Relaxed structures from a DFT study of NEt3 adsorbed on amorphous SiO2 with 4.1 Si-CH3 per nm²

They can include metastable forms and reference structures, such as a clean host or a free molecule. Learned potentials proposed many of the starting structures, and made any amorphous part.

A slab (C12H39NO54Si29), relaxed in r2SCAN+rVV10 with the first 34 atoms held:
135
Lattice="12.0481 0 0 -0.1842 12.0409 0 0 0 32" pbc="T T F"
H 6.495 8.504 5
H 1.397 2.37 5.221
H 5.891 4.253 5.189
H 11.44 11.547 5.236
O 0.269 11.591 5.618
O 0.771 2.226 5.933
O 8.161 3.645 6.092
H 10.633 4.226 6.212
Si 6.606 3.958 6.436
Si 6.571 8.685 6.449
Si 0.771 0.764 6.654
O 7.192 10.182 6.744
H 2.94 4.14 6.884
Si 9.444 3.98 7.027
O 5.941 2.668 7.147
O 7.549 7.546 7.092
O 5.076 8.57 7.086
O 2.237 0.405 7.21
O 6.488 5.182 7.481
O 9.145 0.083 7.704
O 11.695 0.874 7.784
O 9.067 5.368 7.81
O 3.884 10.753 7.875
O 9.703 2.679 7.951
Si 7.654 6.183 7.968
Si 7.948 10.878 8
Si 3.326 0.06 8.346
Si 10.2 1.178 8.301
Si 4.285 9.267 8.312
O 8.806 9.659 8.647
O 2.967 8.441 8.835
O 6.863 11.426 9.101
O 5.329 9.28 9.562
O 2.308 11.819 9.685
Si 2.996 4.304 8.335
O 2.978 5.896 8.495
O 4.469 1.165 8.659
Si 5.36 2.516 8.67
O 4.369 3.745 8.981
O 1.778 3.618 9.162
O 7.324 6.448 9.529
Si 2.839 7.037 9.601
O 6.503 2.616 9.836
O 10.336 1.074 9.898
Si 9.22 9.471 10.203
O 1.41 6.836 10.346
O 10.706 10.019 10.432
O 11.697 3.265 10.562
O 4.136 7.044 10.587
Si 1.263 3.34 10.674
O 9.034 7.96 10.714
Si 7.111 11.451 10.712
O 9.02 3.135 10.812
Si 10.439 2.321 10.93
Si 4.977 8.407 10.918
O 7.948 0.829 11.046
Si 7.582 2.392 11.034
Si 7.69 7.082 10.968
Si 2.023 0.326 11.127
O 8.201 10.342 11.093
O 1.964 1.961 11.213
O 0.337 11.852 11.334
O 6.416 7.964 11.513
H 4.474 4.048 11.611
O 1.612 4.604 11.662
Si 11.476 10.591 11.728
Si 1.157 6.169 11.812
O 5.895 11.244 11.758
O 3.977 9.27 11.853
O 8.021 5.992 12.093
O 0.38 9.356 12.159
O 2.79 11.682 12.252
O 10.751 1.756 12.399
O 11.721 6.225 12.472
O 7.105 2.682 12.561
C 4.573 4.501 12.599
H 4.054 5.457 12.564
H 5.632 4.691 12.767
O 1.964 7.201 12.802
Si 3.389 10.329 12.935
O 10.442 11.162 12.854
H 10.419 4.369 13.102
H 8.935 3.503 13.239
Si 1.184 8.56 13.317
Si 6.01 11.195 13.421
Si 10.36 0.622 13.492
H 2.928 3.434 13.462
H 4.466 2.582 13.559
Si 8.576 5.869 13.634
C 4.005 3.57 13.654
C 9.516 4.279 13.706
H 7.077 9.049 13.7
H 8.311 10.299 13.711
O 8.8 0.908 13.842
Si 7.417 1.783 13.927
O 9.708 7.035 13.947
O 2.282 9.592 13.868
O 6.253 0.666 13.977
Si 11.293 6.707 14.012
C 7.306 10.058 14.046
O 4.566 10.691 13.951
O 0.067 8.082 14.378
H 4.072 6.039 14.565
H 9.803 3.963 14.704
H 6.411 5.362 14.745
H 6.742 7.095 14.68
H 0.399 0.592 14.771
C 7.197 6.114 14.833
H 0.034 4.523 14.929
C 11.396 0.783 15
N 4.242 4.028 15.026
H 2.553 5.314 15.04
H 7.284 10.059 15.138
H 1.904 2.474 15.161
C 3.633 5.332 15.27
C 11.8 5.498 15.327
H 11.319 1.781 15.437
C 7.282 2.727 15.492
H 6.376 3.34 15.472
H 4.353 2.079 15.696
H 8.129 3.36 15.734
H 11.086 0.057 15.754
H 0.61 5.909 15.861
H 7.58 6.085 15.857
C 3.847 3.002 15.994
C 2.349 2.731 16.124
H 11.002 5.346 16.055
H 7.17 1.986 16.289
H 1.811 3.593 16.523
C 3.856 5.852 16.678
H 3.521 6.889 16.744
H 2.178 1.89 16.799
H 4.918 5.822 16.933
H 4.254 3.276 16.971
H 3.31 5.279 17.429

A slab (C12H39NO54Si29), relaxed in r2SCAN+rVV10 with the first 34 atoms held:
135
Lattice="12.0481 0 0 -0.1842 12.0409 0 0 0 32" pbc="T T F"
H 6.495 8.504 5
H 1.397 2.37 5.221
H 5.891 4.253 5.189
H 11.44 11.547 5.236
O 0.269 11.591 5.618
O 0.771 2.226 5.933
O 8.161 3.645 6.092
H 10.633 4.226 6.212
Si 6.606 3.958 6.436
Si 6.571 8.685 6.449
Si 0.771 0.764 6.654
O 7.192 10.182 6.744
H 2.94 4.14 6.884
Si 9.444 3.98 7.027
O 5.941 2.668 7.147
O 7.549 7.546 7.092
O 5.076 8.57 7.086
O 2.237 0.405 7.21
O 6.488 5.182 7.481
O 9.145 0.083 7.704
O 11.695 0.874 7.784
O 9.067 5.368 7.81
O 3.884 10.753 7.875
O 9.703 2.679 7.951
Si 7.654 6.183 7.968
Si 7.948 10.878 8
Si 3.326 0.06 8.346
Si 10.2 1.178 8.301
Si 4.285 9.267 8.312
O 8.806 9.659 8.647
O 2.967 8.441 8.835
O 6.863 11.426 9.101
O 5.329 9.28 9.562
O 2.308 11.819 9.685
Si 2.994 4.3 8.333
O 2.967 5.892 8.495
O 4.467 1.167 8.658
Si 5.356 2.519 8.669
O 4.366 3.748 8.986
O 1.776 3.6 9.147
O 7.328 6.446 9.531
Si 2.838 7.035 9.597
O 6.504 2.618 9.827
O 10.328 1.076 9.9
Si 9.221 9.474 10.204
O 1.407 6.845 10.341
O 10.704 10.026 10.443
O 11.695 3.265 10.552
O 4.137 7.033 10.583
Si 1.262 3.333 10.662
O 9.032 7.963 10.718
Si 7.107 11.449 10.711
O 9.012 3.137 10.814
Si 10.433 2.328 10.925
Si 4.972 8.402 10.915
Si 7.572 2.396 11.033
Si 7.688 7.084 10.972
Si 2.023 0.322 11.129
O 7.93 0.831 11.062
O 8.205 10.348 11.093
O 1.963 1.958 11.215
O 0.338 11.851 11.343
O 6.411 7.965 11.513
O 1.625 4.604 11.634
Si 11.467 10.598 11.744
O 5.888 11.216 11.745
Si 1.162 6.167 11.801
O 3.961 9.259 11.843
O 8.015 6.002 12.107
H 4.078 4.746 12.185
O 0.359 9.358 12.183
O 2.793 11.678 12.253
O 10.746 1.773 12.397
O 11.724 6.211 12.456
O 7.078 2.699 12.553
O 1.962 7.198 12.798
Si 3.388 10.318 12.932
O 10.435 11.187 12.866
H 10.396 4.341 13.157
C 4.408 4.77 13.224
H 8.892 3.51 13.264
H 5.388 4.296 13.264
Si 1.181 8.553 13.323
Si 6.012 11.176 13.407
Si 10.353 0.651 13.5
H 4.51 5.821 13.499
Si 8.575 5.882 13.646
H 3.246 3.037 13.663
C 9.479 4.275 13.742
H 7.118 9.047 13.687
H 8.325 10.321 13.713
O 6.249 0.65 13.94
O 8.795 0.95 13.856
Si 7.386 1.791 13.915
O 2.28 9.587 13.868
O 4.574 10.662 13.944
Si 11.312 6.682 14.004
O 9.729 7.024 13.952
C 7.322 10.059 14.038
C 3.419 4.022 14.102
H 2.44 4.535 14.1
O 0.077 8.057 14.388
H 3.2 1.228 14.633
H 0.419 0.739 14.724
H 6.707 7.106 14.662
H 9.734 3.96 14.751
H -0.068 4.443 14.891
H 6.473 5.37 14.852
C 7.218 6.162 14.866
C 11.412 0.839 14.99
H 7.29 10.056 15.13
C 11.857 5.453 15.279
H 11.271 1.817 15.454
C 7.17 2.718 15.481
H 6.142 3.099 15.518
N 3.873 3.825 15.481
H 4.181 5.878 15.571
H 11.184 0.073 15.733
C 3.376 1.386 15.698
H 7.859 3.535 15.665
H 0.771 5.782 15.673
H 4.422 1.145 15.89
H 7.636 6.225 15.874
H 1.98 3.019 15.985
C 3.055 2.803 16.141
H 11.158 5.413 16.118
H 2.753 0.673 16.242
C 3.832 5.081 16.23
H 7.278 1.99 16.291
H 2.791 5.336 16.502
H 3.229 2.879 17.216
H 5.738 4.851 17.22
C 4.7 5.066 17.478
H 4.663 6.039 17.971
H 4.373 4.319 18.203

A slab (C12H39NO54Si29), relaxed in r2SCAN+rVV10 with the first 34 atoms held:
135
Lattice="12.0481 0 0 -0.1842 12.0409 0 0 0 32" pbc="T T F"
H 6.495 8.504 5
H 1.397 2.37 5.221
H 5.891 4.253 5.189
H 11.44 11.547 5.236
O 0.269 11.591 5.618
O 0.771 2.226 5.933
O 8.161 3.645 6.092
H 10.633 4.226 6.212
Si 6.606 3.958 6.436
Si 6.571 8.685 6.449
Si 0.771 0.764 6.654
O 7.192 10.182 6.744
H 2.94 4.14 6.884
Si 9.444 3.98 7.027
O 5.941 2.668 7.147
O 7.549 7.546 7.092
O 5.076 8.57 7.086
O 2.237 0.405 7.21
O 6.488 5.182 7.481
O 9.145 0.083 7.704
O 11.695 0.874 7.784
O 9.067 5.368 7.81
O 3.884 10.753 7.875
O 9.703 2.679 7.951
Si 7.654 6.183 7.968
Si 7.948 10.878 8
Si 3.326 0.06 8.346
Si 10.2 1.178 8.301
Si 4.285 9.267 8.312
O 8.806 9.659 8.647
O 2.967 8.441 8.835
O 6.863 11.426 9.101
O 5.329 9.28 9.562
O 2.308 11.819 9.685
Si 2.999 4.308 8.334
O 2.986 5.9 8.494
O 4.468 1.165 8.659
Si 5.359 2.516 8.669
O 4.369 3.745 8.984
O 1.778 3.628 9.158
O 7.323 6.449 9.529
Si 2.838 7.037 9.603
O 6.503 2.614 9.833
O 10.338 1.078 9.898
Si 9.219 9.473 10.204
O 1.407 6.83 10.345
O 10.702 10.026 10.441
O 11.696 3.277 10.55
O 4.132 7.045 10.595
Si 1.263 3.346 10.669
O 9.033 7.961 10.715
Si 7.112 11.453 10.711
O 9.019 3.141 10.802
Si 10.44 2.332 10.921
Si 4.974 8.41 10.92
O 7.95 0.831 11.05
Si 7.583 2.395 11.028
Si 7.687 7.085 10.968
Si 2.023 0.329 11.125
O 8.2 10.344 11.094
O 1.96 1.964 11.201
O 0.339 11.855 11.338
O 6.414 7.969 11.513
H 4.454 4.145 11.694
O 1.619 4.603 11.664
Si 11.472 10.599 11.737
Si 1.163 6.169 11.816
O 5.895 11.246 11.756
O 3.978 9.277 11.853
O 8.01 5.997 12.098
O 0.37 9.36 12.169
O 2.795 11.691 12.25
O 10.754 1.774 12.391
O 11.737 6.212 12.496
O 7.107 2.691 12.554
C 4.514 4.503 12.724
H 3.935 5.424 12.782
O 1.971 7.213 12.793
H 5.558 4.743 12.927
Si 3.394 10.338 12.934
O 10.444 11.183 12.864
H 10.431 4.373 13.117
H 8.929 3.533 13.215
Si 1.19 8.566 13.317
H 2.976 3.148 13.394
Si 6.018 11.194 13.417
Si 10.376 0.649 13.496
H 4.615 2.544 13.592
Si 8.585 5.887 13.633
C 4.002 3.443 13.68
C 9.516 4.292 13.704
H 7.099 9.051 13.678
H 8.321 10.313 13.717
O 8.822 0.943 13.866
Si 7.424 1.797 13.922
O 9.712 7.065 13.917
O 2.284 9.603 13.865
O 6.276 0.664 13.972
Si 11.291 6.718 14.023
C 7.315 10.058 14.039
O 4.572 10.699 13.95
O 0.085 8.081 14.387
H 2.377 5.03 14.483
H 4.277 6.655 14.645
H 0.453 0.723 14.703
H 9.778 3.956 14.702
H 6.805 7.136 14.741
H 6.428 5.416 14.787
C 7.237 6.14 14.864
C 11.449 0.837 14.976
H -0.038 4.545 15.034
N 4.027 3.866 15.083
H 7.282 10.046 15.131
C 3.084 4.971 15.322
H 11.322 1.82 15.434
H 6.299 3.32 15.447
C 11.727 5.536 15.385
C 7.237 2.756 15.473
C 3.739 6.326 15.534
H 4.35 1.886 15.604
H 11.218 0.078 15.727
H 8.045 3.44 15.71
H 2.684 2.403 15.844
H 2.983 7.083 15.764
H 0.517 5.952 15.943
H 7.644 6.085 15.877
C 3.739 2.723 15.951
H 10.893 5.425 16.081
H 2.482 4.731 16.201
H 7.16 2.024 16.282
H 4.447 6.283 16.364
C 4.049 2.999 17.413
H 5.095 3.284 17.534
H 3.434 3.803 17.821
H 3.862 2.106 18.012

A slab (C6H24O54Si29), relaxed in r2SCAN+rVV10 with the first 34 atoms held:
113
Lattice="12.0481 0 0 -0.1842 12.0409 0 0 0 28" pbc="T T F"
H 6.495 8.504 5
H 1.397 2.37 5.221
H 5.891 4.253 5.189
H 11.44 11.547 5.236
O 0.269 11.591 5.618
O 0.771 2.226 5.933
O 8.161 3.645 6.092
H 10.633 4.226 6.212
Si 6.606 3.958 6.436
Si 6.571 8.685 6.449
Si 0.771 0.764 6.654
O 7.192 10.182 6.744
H 2.94 4.14 6.884
Si 9.444 3.98 7.027
O 5.941 2.668 7.147
O 7.549 7.546 7.092
O 5.076 8.57 7.086
O 2.237 0.405 7.21
O 6.488 5.182 7.481
O 9.145 0.083 7.704
O 11.695 0.874 7.784
O 9.067 5.368 7.81
O 3.884 10.753 7.875
O 9.703 2.679 7.951
Si 7.654 6.183 7.968
Si 7.948 10.878 8
Si 3.326 0.06 8.346
Si 10.2 1.178 8.301
Si 4.285 9.267 8.312
O 8.806 9.659 8.647
O 2.967 8.441 8.835
O 6.863 11.426 9.101
O 5.329 9.28 9.562
O 2.308 11.819 9.685
Si 2.997 4.306 8.335
O 2.988 5.9 8.479
O 4.468 1.165 8.658
Si 5.356 2.518 8.666
O 4.366 3.745 8.985
O 1.779 3.63 9.172
O 7.332 6.454 9.527
Si 2.849 7.031 9.594
O 6.513 2.622 9.814
O 10.333 1.085 9.901
Si 9.224 9.485 10.203
O 1.421 6.817 10.338
O 10.704 10.048 10.438
O 11.709 3.271 10.582
O 4.147 7.028 10.581
Si 1.28 3.34 10.688
O 9.045 7.974 10.716
Si 7.105 11.454 10.711
O 9.016 3.141 10.821
Si 10.44 2.333 10.932
Si 4.982 8.397 10.915
Si 7.571 2.406 11.026
Si 7.706 7.088 10.963
Si 2.027 0.32 11.131
O 7.922 0.839 11.066
O 8.204 10.355 11.093
O 1.976 1.955 11.215
O 0.339 11.86 11.355
O 6.424 7.959 11.512
O 1.653 4.596 11.683
Si 11.459 10.612 11.748
O 5.884 11.218 11.743
Si 1.169 6.159 11.806
O 3.969 9.248 11.847
O 8.065 5.992 12.073
O 0.339 9.364 12.191
O 2.795 11.664 12.247
O 10.735 1.773 12.406
O 11.718 6.209 12.439
O 7.052 2.722 12.537
O 1.952 7.203 12.798
Si 3.385 10.307 12.931
O 10.415 11.196 12.863
H 10.397 4.317 13.174
H 8.915 3.453 13.292
Si 1.165 8.554 13.324
Si 5.998 11.185 13.404
Si 10.321 0.654 13.503
Si 8.57 5.846 13.627
H 7.114 9.07 13.698
H 8.32 10.345 13.705
O 8.76 0.969 13.849
C 9.476 4.244 13.754
O 6.211 0.666 13.928
Si 7.348 1.805 13.893
O 2.27 9.584 13.865
O 4.569 10.654 13.945
Si 11.324 6.654 14
O 9.731 6.96 14.001
C 7.32 10.085 14.04
O 0.06 8.047 14.385
H 6.303 5.425 14.463
H 6.732 7.127 14.602
C 7.11 6.11 14.726
H 0.359 0.706 14.779
H 9.735 3.963 14.774
H -0.056 4.397 14.838
C 11.347 0.822 15.018
H 7.296 10.09 15.133
C 11.958 5.414 15.223
H 11.208 1.797 15.487
C 7.122 2.741 15.459
H 6.102 3.131 15.496
H 0.926 5.707 15.497
H 7.809 3.56 15.639
H 11.086 0.053 15.748
H 7.353 5.972 15.781
H 11.363 5.416 16.138
H 7.221 2.021 16.275
